Relaxed point defects in Ni3Nb (I4/mmm)

Each is one defect in a periodic cell, named by the atoms that it adds and removes. Nearby atoms may have rearranged, and its site needn't be the most stable one. Unless it was free, the lattice is the bulk crystal's, which may come from another functional.

One Nb vacancy (Nb15Ni48), relaxed in r2SCAN:
63
Lattice="7.2118 7.2118 0 -7.2118 7.2118 0 0 -7.2118 7.4161" pbc="T T T"
Ni 0 0 0.001
Nb -1.797 1.797 0.018
Nb 1.797 1.797 0.018
Ni -3.606 3.606 0
Ni 0 3.606 0
Ni 3.606 3.606 0
Nb -5.414 5.414 0.018
Nb 5.414 5.414 0.018
Ni -3.606 7.212 0
Ni 3.606 7.212 0
Ni 0 10.818 0
Ni 0 -1.771 1.852
Ni -1.771 0 1.852
Ni 1.771 0 1.852
Ni -3.605 1.803 1.853
Ni 0 1.771 1.852
Ni 3.605 1.803 1.853
Ni -5.409 3.607 1.853
Ni -1.803 3.605 1.853
Ni 1.803 3.605 1.853
Ni 5.409 3.607 1.853
Ni -3.607 5.409 1.853
Ni 0 5.409 1.855
Ni 3.607 5.409 1.853
Ni -1.803 7.212 1.855
Ni 1.803 7.212 1.855
Ni 0 9.014 1.855
Nb 0 -3.583 3.708
Ni -1.743 -1.743 3.708
Ni 1.743 -1.743 3.708
Nb -3.583 0 3.708
Nb 3.583 0 3.708
Ni -1.743 1.743 3.708
Ni 1.743 1.743 3.708
Nb -3.606 3.606 3.708
Nb 0 3.583 3.708
Nb 3.606 3.606 3.708
Ni -1.801 5.411 3.708
Ni 1.801 5.411 3.708
Nb 0 7.212 3.708
Ni -1.801 9.013 3.708
Ni 1.801 9.013 3.708
Ni 0 -5.409 5.562
Ni -1.803 -3.605 5.563
Ni 1.803 -3.605 5.563
Ni -3.605 -1.803 5.563
Ni 0 -1.771 5.565
Ni 3.605 -1.803 5.563
Ni -5.409 0 5.562
Ni -1.771 0 5.565
Ni 1.771 0 5.565
Ni 5.409 0 5.562
Ni -3.605 1.803 5.563
Ni 0 1.771 5.565
Ni 3.605 1.803 5.563
Ni -1.803 3.605 5.563
Ni 1.803 3.605 5.563
Ni 0 5.409 5.562
Nb -1.797 -1.797 7.399
Nb 1.797 -1.797 7.399
Ni 0 0 7.415
Nb -1.797 1.797 7.399
Nb 1.797 1.797 7.399

One Ni vacancy (Nb16Ni47), relaxed in r2SCAN:
63
Lattice="7.2118 7.2118 0 -7.2118 7.2118 0 0 -7.2118 7.4161" pbc="T T T"
Nb -1.751 1.751 0
Nb 1.751 1.751 0
Ni -3.606 3.606 0
Ni 0 3.584 0
Ni 3.606 3.606 0
Nb -1.813 5.399 0
Nb 1.813 5.399 0
Nb -5.461 5.461 0
Nb 5.461 5.461 0
Ni -3.627 7.212 0
Ni 0 7.212 0
Ni 3.627 7.212 0
Nb -1.813 9.024 0
Nb 1.813 9.024 0
Ni 0 10.839 0
Ni -3.593 1.803 1.845
Ni 3.593 1.803 1.845
Ni -5.409 3.618 1.845
Ni -1.803 3.593 1.845
Ni 1.803 3.593 1.845
Ni 5.409 3.618 1.845
Ni -3.618 5.409 1.845
Ni 0 5.401 1.842
Ni 3.618 5.409 1.845
Ni -1.811 7.212 1.842
Ni 1.811 7.212 1.842
Ni 0 9.023 1.842
Ni 0 -1.787 1.873
Ni -1.787 0 1.873
Ni 1.787 0 1.873
Ni 0 1.787 1.873
Nb 0 -3.606 3.708
Ni -1.808 -1.808 3.731
Ni 1.808 -1.808 3.731
Nb -3.606 0 3.708
Nb 0 0 3.724
Nb 3.606 0 3.708
Ni -1.808 1.808 3.731
Ni 1.808 1.808 3.731
Nb -3.606 3.606 3.708
Nb 0 3.606 3.708
Nb 3.606 3.606 3.708
Ni -1.808 5.404 3.685
Ni 1.808 5.404 3.685
Nb 0 7.212 3.692
Ni -1.808 9.019 3.685
Ni 1.808 9.019 3.685
Ni 0 5.425 5.543
Ni -1.787 7.212 5.543
Ni 1.787 7.212 5.543
Ni 0 8.998 5.543
Ni 0 -1.811 5.574
Ni -1.811 0 5.574
Ni 1.811 0 5.574
Ni -3.618 1.803 5.571
Ni 0 1.811 5.574
Ni 3.618 1.803 5.571
Ni -5.409 3.593 5.571
Ni -1.803 3.618 5.571
Ni 1.803 3.618 5.571
Ni 5.409 3.593 5.571
Ni -3.593 5.409 5.571
Ni 3.593 5.409 5.571
